Relaxed crystal structures

Ti3W2Si3 (P63/mcm), relaxed in r2SCAN:
{"group": "P6_3/mcm", "cell": {"a": 7.385, "c": 5.111}, "sites": [["W", "4d", "1/3", "2/3", 0], ["Ti", "6g", 0.2488, 0, 0.25], ["Si", "6g", 0.6075, 0, 0.25]]}

Hf9Ti11Si12 (P-62m), relaxed in r2SCAN:
{"group": "P-62m", "cell": {"a": 7.654, "c": 10.45}, "sites": [["Ti", "4h", "1/3", "2/3", 0.1229], ["Ti", "4h", "1/3", "2/3", 0.3741], ["Ti", "3f", 0.258, 0, 0], ["Hf", "6i", 0.7514, 0, 0.2474], ["Hf", "3g", 0.2507, 0, 0.5], ["Si", "3f", 0.6088, 0, 0], ["Si", "6i", 0.398, 0, 0.2469], ["Si", "3g", 0.6025, 0, 0.5]]}

Ti3Mn2Si3 (P63/mcm), relaxed in r2SCAN:
{"group": "P6_3/mcm", "cell": {"a": 7.183, "c": 4.88}, "sites": [["Mn", "4d", "1/3", "2/3", 0], ["Ti", "6g", 0.241, 0, 0.25], ["Si", "6g", 0.5953, 0, 0.25]]}

Sc9Ti11Si12 (P-62m), relaxed in r2SCAN:
{"group": "P-62m", "cell": {"a": 7.67, "c": 10.739}, "sites": [["Ti", "4h", "1/3", "2/3", 0.1219], ["Ti", "4h", "1/3", "2/3", 0.373], ["Ti", "3f", 0.2532, 0, 0], ["Sc", "6i", 0.7558, 0, 0.2462], ["Sc", "3g", 0.2441, 0, 0.5], ["Si", "3f", 0.6094, 0, 0], ["Si", "6i", 0.4005, 0, 0.2423], ["Si", "3g", 0.5993, 0, 0.5]]}

Sc6N (P-31m), relaxed in r2SCAN:
{"group": "P-31m", "cell": {"a": 5.655, "c": 5.367}, "sites": [["Sc", "6k", 0.3205, 0, 0.2413], ["N", "1a", 0, 0, 0]]}

YTiSi (I4/mmm), relaxed in r2SCAN:
{"group": "I4/mmm", "cell": {"a": 4.028, "c": 15.35}, "sites": [["Ti", "4c", 0, 0.5, 0], ["Y", "4e", 0, 0, 0.3252], ["Si", "4e", 0, 0, 0.12]]}

ThTiSi (I4/mmm), relaxed in r2SCAN:
{"group": "I4/mmm", "cell": {"a": 4.124, "c": 15.656}, "sites": [["Ti", "4c", 0, 0.5, 0], ["Th", "4e", 0, 0, 0.3266], ["Si", "4e", 0, 0, 0.1162]]}

Ti3Cr2Si3 (C2/m), relaxed in r2SCAN:
{"group": "I2/m", "cell": {"a": 9.601, "b": 4.831, "c": 9.67, "beta": 90.15}, "sites": [["Cr", "4h", 0.5, 0.2439, 0], ["Cr", "4i", 0.0778, 0, 0.218], ["Ti", "4i", 0.7773, 0, 0.0805], ["Ti", "4i", 0.4206, 0, 0.7191], ["Ti", "4i", 0.7242, 0, 0.5841], ["Si", "4g", 0, 0.2478, 0], ["Si", "4i", 0.1532, 0, 0.6563], ["Si", "4i", 0.3385, 0, 0.1583]]}

Ti3Cr2Si3 (Cmcm), relaxed in r2SCAN:
{"group": "Cmcm", "cell": {"a": 3.676, "b": 10.366, "c": 12.453}, "sites": [["Ti", "8f", 0, 0.4387, 0.1164], ["Ti", "4c", 0, 0.1544, 0.25], ["Cr", "8f", 0, 0.727, 0.0844], ["Si", "8f", 0, 0.0978, 0.044], ["Si", "4c", 0, 0.8549, 0.25]]}
